Relaxed structures from a DFT study of these cases:
- a top Ca atom (originally bonded to 7 F) carrying 1 Br (the surface has 1 F fewer) on CaF2(111)
- the reaction Ca* + 2 F* + SiBr4(g) → Ca vacancy + CaFBr(g) + SiFBr3(g) at a top Ca atom (originally bonded to 7 F) on CaF2(111)
- the reaction Ca* + 2 F* + HBr(g) → Ca vacancy + CaFBr(g) + HF(g) at a top Ca atom (originally bonded to 7 F) on CaF2(111)
- the etch reaction CaF2(s) + HBr(g) → CaFBr(g) + HF(g) of bulk CaF2 (Fm-3m)
- the reaction Ca* + F* + SiBr4(g) → CaBr* + SiFBr3(g) at a top Ca atom (originally bonded to 7 F) on CaF2(111)
- the reaction Ca* + F* + HBr(g) → CaBr* + HF(g) at a top Ca atom (originally bonded to 7 F) on CaF2(111)
- the reaction CaBr* + F* → Ca vacancy + CaFBr(g) at a top Ca atom (originally bonded to 7 F) on CaF2(111)
- the reaction Ca* + 2 F* → Ca vacancy + CaF2(g) at a top Ca atom (originally bonded to 7 F) on CaF2(111)

They can include metastable forms and reference structures, such as a clean host or a free molecule. Learned potentials proposed many of the starting structures, and made any amorphous part.

A slab (36 Ca and 72 F atoms), relaxed in r2SCAN+rVV10 with the first 24 atoms held:
108
Lattice="13.2681 0 0 6.634 11.4905 0 0 0 27.5" pbc="T T F"
F -0.001 0 6.001
F 6.634 0 6
F 3.317 1.915 6
F 9.951 1.915 6.001
F 6.633 3.83 6
F 13.267 3.83 6.002
F 3.317 5.744 6
F 9.951 5.745 6
F 6.634 7.66 6.001
F 13.268 7.66 6.001
F 9.951 9.575 6.001
F 16.585 9.576 6.001
Ca 2.211 -0.001 6.802
Ca 8.845 0 6.802
Ca 5.528 1.914 6.802
Ca 12.162 1.915 6.802
Ca 2.211 3.83 6.802
Ca 8.845 3.83 6.802
Ca 5.528 5.745 6.802
Ca 12.162 5.745 6.802
Ca 8.845 7.66 6.802
Ca 15.479 7.66 6.802
Ca 5.528 9.575 6.802
Ca 12.162 9.575 6.802
F 11.056 -0.001 7.593
F 7.738 1.915 7.592
F 14.37 1.912 7.59
F 4.422 3.833 7.59
F 11.059 3.831 7.592
F 7.738 5.743 7.59
F 14.377 5.744 7.592
F 4.421 7.658 7.591
F 11.058 7.661 7.592
F 7.74 9.577 7.593
F 14.371 9.573 7.59
F 11.061 11.489 7.592
F 2.213 0.001 9.137
F 8.843 0 9.134
F 5.527 1.915 9.135
F 12.162 1.915 9.135
F 2.214 3.829 9.132
F 8.845 3.831 9.137
F 5.53 5.744 9.134
F 12.163 5.744 9.134
F 8.846 7.661 9.134
F 15.479 7.661 9.135
F 5.526 9.573 9.134
F 12.163 9.576 9.135
Ca 4.423 0.002 9.925
Ca 7.739 1.916 9.925
Ca 14.372 1.915 9.924
Ca 4.422 3.832 9.924
Ca 11.056 3.831 9.925
Ca 7.74 5.746 9.925
Ca 14.375 5.744 9.923
Ca 4.423 7.661 9.925
Ca 11.057 7.661 9.925
Ca 7.741 9.576 9.925
Ca 14.372 9.575 9.924
Ca 17.689 11.489 9.924
F 6.634 0 10.715
F 13.265 0 10.714
F 3.315 1.917 10.712
F 9.952 1.916 10.713
F 6.631 3.83 10.714
F 13.269 3.829 10.712
F 3.318 5.745 10.715
F 9.951 5.749 10.714
F 6.635 7.66 10.713
F 13.268 7.66 10.712
F 9.952 9.577 10.714
F 16.583 9.574 10.713
F 4.422 0.002 12.257
F 1.108 1.915 12.256
F 7.738 1.917 12.256
F 4.422 3.828 12.258
F 11.055 3.833 12.256
F 7.739 5.744 12.257
F 14.372 5.744 12.253
F 4.425 7.66 12.256
F 11.06 7.663 12.256
F 7.738 9.577 12.255
F 14.371 9.576 12.256
F 17.688 11.487 12.256
Ca 6.633 0 13.046
Ca 13.264 0.001 13.045
Ca 3.315 1.915 13.046
Ca 9.951 1.916 13.046
Ca 6.633 3.831 13.046
Ca 13.268 3.832 13.045
Ca 3.317 5.746 13.047
Ca 9.949 5.747 13.046
Ca 6.634 7.661 13.045
Ca 13.268 7.659 13.046
Ca 9.949 9.577 13.047
Ca 16.583 9.573 13.045
F 2.212 -0.001 13.845
F 8.844 0.003 13.845
F 5.526 1.915 13.849
F 12.162 1.914 13.839
F 8.845 3.832 13.843
F 15.477 3.833 13.843
F 5.527 5.747 13.843
F 12.163 5.748 13.845
F 8.845 7.662 13.842
F 15.479 7.659 13.84
F 5.528 9.575 13.845
F 12.162 9.578 13.845

A slab (1 Br, 36 Ca and 71 F atoms), relaxed in r2SCAN+rVV10 with the first 24 atoms held:
108
Lattice="13.2681 0 0 6.634 11.4905 0 0 0 27.5" pbc="T T F"
F -0.001 0 6.001
F 6.634 0 6
F 3.317 1.915 6
F 9.951 1.915 6.001
F 6.633 3.83 6
F 13.267 3.83 6.002
F 3.317 5.744 6
F 9.951 5.745 6
F 6.634 7.66 6.001
F 13.268 7.66 6.001
F 9.951 9.575 6.001
F 16.585 9.576 6.001
Ca 2.211 -0.001 6.802
Ca 8.845 0 6.802
Ca 5.528 1.914 6.802
Ca 12.162 1.915 6.802
Ca 2.211 3.83 6.802
Ca 8.845 3.83 6.802
Ca 5.528 5.745 6.802
Ca 12.162 5.745 6.802
Ca 8.845 7.66 6.802
Ca 15.479 7.66 6.802
Ca 5.528 9.575 6.802
Ca 12.162 9.575 6.802
F 11.05 -0.001 7.592
F 1.105 1.906 7.598
F 7.736 1.916 7.588
F 4.425 3.838 7.589
F 11.059 3.829 7.588
F 7.739 5.745 7.587
F 14.378 5.743 7.588
F 4.422 7.66 7.588
F 11.061 7.656 7.591
F 7.744 9.583 7.601
F 14.369 9.573 7.587
F 11.054 11.489 7.6
F 8.825 0 9.135
F 5.524 1.913 9.133
F 12.166 1.912 9.133
F 2.214 3.825 9.13
F 8.845 3.831 9.132
F 12.172 5.728 9.134
F 5.54 5.761 9.134
F 8.845 7.666 9.132
F 15.479 7.661 9.13
F 5.53 9.575 9.132
F 12.16 9.578 9.132
F 2.213 0.002 9.159
Ca 4.411 0.002 9.944
Ca 1.11 1.904 9.943
Ca 7.731 1.918 9.921
Ca 4.429 3.844 9.913
Ca 11.059 3.823 9.92
Ca 14.381 5.737 9.919
Ca 7.746 5.754 9.921
Ca 11.064 7.649 9.914
Ca 17.694 7.669 9.921
Ca 7.748 9.587 9.943
Ca 14.363 9.574 9.92
Ca 17.676 11.489 9.913
F 6.6 0.001 10.737
F 13.234 -0.001 10.722
F 3.331 1.944 10.722
F 9.945 1.917 10.699
F 6.635 3.837 10.701
F 13.286 3.801 10.733
F 9.954 5.743 10.7
F 3.322 5.752 10.701
F 6.652 7.69 10.736
F 13.271 7.655 10.698
F 9.969 9.55 10.722
F 16.577 9.574 10.7
F 7.733 1.922 12.241
F 11.055 3.827 12.241
F 4.449 3.874 12.248
F 7.746 5.748 12.242
F 14.378 5.742 12.238
F 11.086 7.618 12.246
F 17.692 7.668 12.241
F 14.366 9.572 12.241
F 17.636 11.488 12.246
F 4.329 0.002 12.305
F 1.153 1.836 12.303
F 7.786 9.657 12.302
Ca 9.921 1.919 13.038
Ca 6.652 3.856 13.037
Ca 9.962 5.718 13.038
Ca 16.598 5.775 13.039
Ca 13.286 7.634 13.038
Ca 16.553 9.571 13.037
Ca 6.612 0 13.058
Ca 13.152 0.001 13.059
Ca 3.372 2.014 13.06
Ca 13.278 3.814 13.057
Ca 6.645 7.68 13.057
Ca 10.007 9.477 13.061
F 8.814 0.003 13.841
F 5.558 1.948 13.814
F 12.118 1.924 13.807
F 8.845 3.832 13.838
F 15.491 3.877 13.811
F 12.179 5.722 13.841
F 5.542 5.774 13.839
F 8.86 7.619 13.81
F 15.479 7.66 13.833
F 12.193 9.545 13.813
F 18.753 9.565 13.813
Br 2.208 0.002 14.907

A slab (35 Ca and 70 F atoms), relaxed in r2SCAN+rVV10 with the first 24 atoms held:
105
Lattice="13.2681 0 0 6.634 11.4905 0 0 0 27.5" pbc="T T F"
F -0.001 0 6.001
F 6.634 0 6
F 3.317 1.915 6
F 9.951 1.915 6.001
F 6.633 3.83 6
F 13.267 3.83 6.002
F 3.317 5.744 6
F 9.951 5.745 6
F 6.634 7.66 6.001
F 13.268 7.66 6.001
F 9.951 9.575 6.001
F 16.585 9.576 6.001
Ca 2.211 -0.001 6.802
Ca 8.845 0 6.802
Ca 5.528 1.914 6.802
Ca 12.162 1.915 6.802
Ca 2.211 3.83 6.802
Ca 8.845 3.83 6.802
Ca 5.528 5.745 6.802
Ca 12.162 5.745 6.802
Ca 8.845 7.66 6.802
Ca 15.479 7.66 6.802
Ca 5.528 9.575 6.802
Ca 12.162 9.575 6.802
F 4.423 0.014 7.618
F 7.731 1.916 7.592
F 14.372 1.92 7.593
F 4.424 3.836 7.583
F 11.057 3.823 7.582
F 7.737 5.739 7.592
F 14.364 5.743 7.592
F 11.057 7.646 7.619
F 17.689 7.663 7.578
F 7.748 9.575 7.612
F 14.386 9.575 7.57
F 17.689 11.487 7.579
F 2.193 0.033 9.144
F 8.834 0.011 9.118
F 12.168 1.907 9.122
F 8.842 3.818 9.122
F 15.476 3.842 9.123
F 5.534 5.753 9.122
F 8.827 7.626 9.144
F 15.468 7.648 9.118
F 5.542 9.575 9.139
F 12.192 9.575 9.119
F 5.535 1.963 9.17
F 12.168 5.697 9.17
Ca 1.131 1.893 9.91
Ca 7.722 1.916 9.934
Ca 11.07 3.791 9.892
Ca 4.436 3.868 9.892
Ca 14.355 5.744 9.935
Ca 7.765 5.766 9.909
Ca 17.663 7.673 9.877
Ca 14.355 9.574 9.899
Ca 17.663 11.476 9.876
Ca 11.044 7.692 10
Ca 7.791 9.575 9.983
Ca 11.046 11.46 9.998
F 9.952 9.577 10.556
F 6.637 0.008 10.716
F 13.23 0.034 10.712
F 9.937 1.904 10.698
F 3.301 2.001 10.706
F 9.935 5.658 10.707
F 16.571 5.754 10.698
F 6.596 7.625 10.713
F 13.268 7.652 10.717
F 16.578 9.574 10.663
F 13.339 3.721 10.785
F 6.705 3.939 10.785
F 11.129 3.735 12.222
F 4.495 3.925 12.222
F 17.606 7.689 12.208
F 14.379 9.575 12.174
F 17.606 11.458 12.208
F 4.459 0.188 12.314
F 7.719 1.948 12.267
F 14.351 5.712 12.267
F 11.084 7.476 12.318
F 7.561 9.572 12.348
F 1.264 1.649 12.523
F 7.898 6.008 12.523
Ca 9.907 1.879 13.022
Ca 3.507 2.071 12.97
Ca 10.139 5.589 12.971
Ca 16.54 5.78 13.022
Ca 6.429 7.727 12.965
Ca 16.459 9.574 13.037
Ca 19.696 11.42 12.963
Ca 13.33 3.756 13.083
Ca 6.696 3.903 13.083
Ca 13.224 7.701 13.097
Ca 13.229 11.452 13.097
F 8.838 0.015 13.844
F 12.133 1.848 13.83
F 2.271 3.835 13.828
F 8.905 3.823 13.829
F 5.498 5.81 13.831
F 15.47 7.643 13.844
F 5.584 2.079 13.933
F 12.216 5.581 13.931
F 18.638 9.573 13.903
F 12.685 9.577 14.135

A molecule (1 Br, 1 Ca and 1 F atoms), relaxed in r2SCAN+rVV10:
3
pbc="F F F"
Ca 0.098 -0.412 0.08
F -1.274 -1.489 -0.812
Br 1.176 1.901 0.732

A molecule (1 Ca and 2 F atoms), relaxed in r2SCAN+rVV10:
3
pbc="F F F"
Ca -0.278 0.26 -0.306
F 0.374 1.36 1.209
F -0.095 -1.621 -0.903

A slab (35 Ca and 70 F atoms), relaxed in r2SCAN+rVV10 with the first 24 atoms held:
105
Lattice="13.2681 0 0 6.634 11.4905 0 0 0 27.5" pbc="T T F"
F -0.001 0 6.001
F 6.634 0 6
F 3.317 1.915 6
F 9.951 1.915 6.001
F 6.633 3.83 6
F 13.267 3.83 6.002
F 3.317 5.744 6
F 9.951 5.745 6
F 6.634 7.66 6.001
F 13.268 7.66 6.001
F 9.951 9.575 6.001
F 16.585 9.576 6.001
Ca 2.211 -0.001 6.802
Ca 8.845 0 6.802
Ca 5.528 1.914 6.802
Ca 12.162 1.915 6.802
Ca 2.211 3.83 6.802
Ca 8.845 3.83 6.802
Ca 5.528 5.745 6.802
Ca 12.162 5.745 6.802
Ca 8.845 7.66 6.802
Ca 15.479 7.66 6.802
Ca 5.528 9.575 6.802
Ca 12.162 9.575 6.802
F 4.435 0.008 7.618
F 7.744 1.919 7.582
F 14.367 1.925 7.57
F 4.428 3.823 7.592
F 11.059 3.83 7.578
F 7.736 5.74 7.593
F 14.372 5.743 7.578
F 11.052 7.666 7.613
F 17.684 7.657 7.582
F 7.727 9.569 7.619
F 14.379 9.576 7.592
F 17.694 11.482 7.592
F 2.197 0.026 9.12
F 8.856 0.002 9.122
F 12.157 1.898 9.119
F 2.228 3.826 9.118
F 8.849 3.838 9.122
F 5.52 5.736 9.122
F 12.155 5.757 9.141
F 8.825 7.628 9.144
F 15.47 7.661 9.122
F 12.2 9.576 9.144
F 5.566 1.944 9.171
F 18.75 9.556 9.17
Ca 1.114 1.898 9.899
Ca 7.765 1.945 9.892
Ca 4.433 3.816 9.935
Ca 11.081 3.813 9.876
Ca 14.376 5.714 9.876
Ca 7.746 5.778 9.908
Ca 17.651 7.653 9.892
Ca 14.341 9.585 9.908
Ca 17.697 11.473 9.934
Ca 11.031 7.705 9.985
Ca 7.772 9.581 9.999
Ca 11.034 11.466 9.997
F 9.95 9.577 10.559
F 6.717 0.029 10.706
F 3.322 1.922 10.717
F 9.964 1.908 10.697
F 13.271 3.824 10.664
F 3.315 5.729 10.697
F 9.94 5.694 10.712
F 6.567 7.603 10.706
F 13.317 7.644 10.713
F 19.893 11.488 10.716
F 6.694 3.946 10.786
F 16.453 9.582 10.786
F 14.37 1.919 12.174
F 7.783 2.023 12.223
F 11.126 3.769 12.208
F 14.391 5.654 12.208
F 17.574 7.676 12.223
F 4.565 0.125 12.312
F 4.462 3.829 12.267
F 7.562 9.513 12.314
F 17.672 11.456 12.267
F 11.147 7.504 12.351
F 7.892 6.016 12.524
F 14.063 9.578 12.525
Ca 6.671 0.239 12.97
Ca 10.003 1.893 13.022
Ca 13.331 3.719 13.037
Ca 10.114 5.599 12.964
Ca 3.309 5.689 13.022
Ca 13.313 7.444 12.964
Ca 6.407 7.747 12.971
Ca 3.303 1.86 13.098
Ca 6.665 3.92 13.084
Ca 16.49 9.592 13.084
Ca 6.688 11.474 13.098
F 8.818 0.053 13.827
F 12.15 1.9 13.845
F 2.23 3.832 13.844
F 8.916 3.836 13.83
F 5.496 5.795 13.828
F 15.439 7.6 13.831
F 5.639 2.043 13.932
F 12.242 5.605 13.903
F 18.629 9.543 13.932
F 1.949 0.453 14.135

A slab (35 Ca and 70 F atoms), relaxed in r2SCAN+rVV10 with the first 24 atoms held:
105
Lattice="13.2681 0 0 6.634 11.4905 0 0 0 27.5" pbc="T T F"
F -0.001 0 6.001
F 6.634 0 6
F 3.317 1.915 6
F 9.951 1.915 6.001
F 6.633 3.83 6
F 13.267 3.83 6.002
F 3.317 5.744 6
F 9.951 5.745 6
F 6.634 7.66 6.001
F 13.268 7.66 6.001
F 9.951 9.575 6.001
F 16.585 9.576 6.001
Ca 2.211 -0.001 6.802
Ca 8.845 0 6.802
Ca 5.528 1.914 6.802
Ca 12.162 1.915 6.802
Ca 2.211 3.83 6.802
Ca 8.845 3.83 6.802
Ca 5.528 5.745 6.802
Ca 12.162 5.745 6.802
Ca 8.845 7.66 6.802
Ca 15.479 7.66 6.802
Ca 5.528 9.575 6.802
Ca 12.162 9.575 6.802
F 11.056 0.005 7.58
F 1.106 1.914 7.6
F 7.746 1.936 7.604
F 4.418 3.832 7.58
F 11.052 3.838 7.602
F 7.733 5.724 7.577
F 14.369 5.752 7.602
F 11.061 7.651 7.564
F 17.669 7.664 7.604
F 7.755 9.575 7.607
F 14.395 9.571 7.577
F 11.049 11.477 7.606
F 8.832 0 9.122
F 5.512 1.893 9.132
F 12.158 1.952 9.134
F 15.45 3.851 9.133
F 12.172 5.728 9.147
F 5.534 5.756 9.122
F 8.839 7.601 9.099
F 5.554 9.578 9.132
F 12.217 9.551 9.098
F 2.203 0.014 9.162
F 8.886 3.88 9.181
F 15.415 7.65 9.181
Ca 11.039 7.691 9.822
Ca 11.04 0 9.88
Ca 1.115 1.896 9.922
Ca 7.717 1.903 9.93
Ca 4.429 3.845 9.88
Ca 7.735 5.746 9.921
Ca 4.444 7.674 9.93
Ca 14.374 9.579 9.922
Ca 11.059 3.843 9.96
Ca 14.361 5.748 9.96
Ca 7.79 9.567 9.997
Ca 11.038 11.444 9.997
F 9.996 9.497 10.587
F 13.219 0.053 10.686
F 9.939 1.916 10.701
F 3.294 1.984 10.686
F 6.62 3.803 10.667
F 16.589 5.755 10.7
F 6.66 7.642 10.721
F 16.615 9.574 10.667
F 13.27 11.457 10.723
F 13.303 3.769 10.802
F 10.062 5.902 10.883
F 13.075 7.644 10.883
F 7.714 1.903 12.25
F 4.465 3.881 12.212
F 7.726 5.638 12.189
F 4.445 7.675 12.25
F 14.474 9.532 12.19
F 17.625 11.478 12.213
F 4.443 0.168 12.285
F 11.034 3.788 12.292
F 14.42 5.745 12.291
F 7.584 9.64 12.285
F 1.232 1.695 12.459
Ca 9.898 1.875 13.039
Ca 3.462 2.043 12.962
Ca 6.641 3.824 13.049
Ca 3.377 5.771 13.039
Ca 16.586 9.565 13.049
Ca 19.719 11.426 12.962
Ca 13.27 3.825 13.062
Ca 6.697 7.669 13.086
Ca 13.227 11.441 13.086
Ca 9.822 5.621 13.171
Ca 13.44 7.71 13.17
F 12.074 5.896 13.645
F 12.145 1.899 13.817
F 2.232 3.837 13.817
F 5.54 5.735 13.841
F 15.481 11.475 13.84
F 5.544 1.996 13.914
F 8.813 3.738 13.911
F 15.575 7.641 13.911
F 18.718 9.601 13.914
F 8.66 7.247 14.022
F 12.611 9.529 14.02

A slab (35 Ca and 70 F atoms), relaxed in r2SCAN+rVV10 with the first 24 atoms held:
105
Lattice="13.2681 0 0 6.634 11.4905 0 0 0 27.5" pbc="T T F"
F -0.001 0 6.001
F 6.634 0 6
F 3.317 1.915 6
F 9.951 1.915 6.001
F 6.633 3.83 6
F 13.267 3.83 6.002
F 3.317 5.744 6
F 9.951 5.745 6
F 6.634 7.66 6.001
F 13.268 7.66 6.001
F 9.951 9.575 6.001
F 16.585 9.576 6.001
Ca 2.211 -0.001 6.802
Ca 8.845 0 6.802
Ca 5.528 1.914 6.802
Ca 12.162 1.915 6.802
Ca 2.211 3.83 6.802
Ca 8.845 3.83 6.802
Ca 5.528 5.745 6.802
Ca 12.162 5.745 6.802
Ca 8.845 7.66 6.802
Ca 15.479 7.66 6.802
Ca 5.528 9.575 6.802
Ca 12.162 9.575 6.802
F 11.038 0.005 7.605
F 7.749 1.928 7.612
F 14.373 1.927 7.582
F 4.413 3.816 7.601
F 11.047 3.843 7.601
F 7.738 5.731 7.582
F 14.384 5.732 7.612
F 11.054 7.673 7.564
F 17.673 7.655 7.605
F 7.758 9.575 7.597
F 14.398 9.575 7.584
F 11.055 11.477 7.562
F 2.214 0.032 9.111
F 5.516 1.866 9.117
F 12.164 1.949 9.132
F 5.53 5.71 9.131
F 12.15 5.794 9.118
F 8.847 7.627 9.111
F 5.567 9.575 9.127
F 12.227 9.575 9.078
F 2.223 3.793 9.187
F 8.857 3.867 9.186
F 15.419 7.665 9.178
F 15.418 11.484 9.178
Ca 11.031 7.712 9.836
Ca 11.033 11.439 9.834
Ca 11.091 -0.001 9.933
Ca 7.73 1.897 9.949
Ca 14.361 1.913 9.927
Ca 4.413 3.795 9.945
Ca 11.047 3.864 9.944
Ca 7.727 5.745 9.926
Ca 14.363 5.762 9.95
Ca 4.458 7.66 9.933
Ca 14.383 9.574 9.947
Ca 7.78 9.575 10.006
F 10.039 9.578 10.614
F 13.289 0.045 10.699
F 9.959 1.909 10.696
F 6.589 3.751 10.696
F 13.223 3.908 10.696
F 3.326 5.75 10.696
F 6.656 7.614 10.698
F 16.649 9.574 10.673
F 3.4 1.741 10.868
F 10.035 5.917 10.868
F 13.092 7.708 10.87
F 13.094 11.442 10.868
F 14.328 2.074 12.184
F 7.696 5.582 12.185
F 7.583 9.575 12.235
F 14.565 9.573 12.216
F 7.789 1.858 12.261
F 4.366 3.845 12.27
F 11.001 3.811 12.269
F 14.422 5.8 12.261
F 4.468 7.658 12.255
F 17.734 11.489 12.255
Ca 6.586 3.761 13.017
Ca 13.221 3.895 13.018
Ca 10 1.876 13.055
Ca 3.366 5.782 13.056
Ca 6.706 7.671 13.102
Ca 16.716 9.574 13.065
Ca 13.456 11.417 13.15
Ca 6.703 11.477 13.102
Ca 3.148 2.059 13.17
Ca 9.784 5.596 13.169
Ca 13.454 7.731 13.152
F 5.405 1.692 13.578
F 12.04 5.963 13.58
F 12.166 1.981 13.838
F 5.536 5.679 13.838
F 12.507 9.575 13.836
F 8.774 3.699 13.907
F 15.41 3.958 13.906
F 15.586 7.677 13.914
F 5.531 9.573 13.938
F 15.587 11.471 13.914
F 2.008 0.451 14.033
F 8.657 7.218 14.02
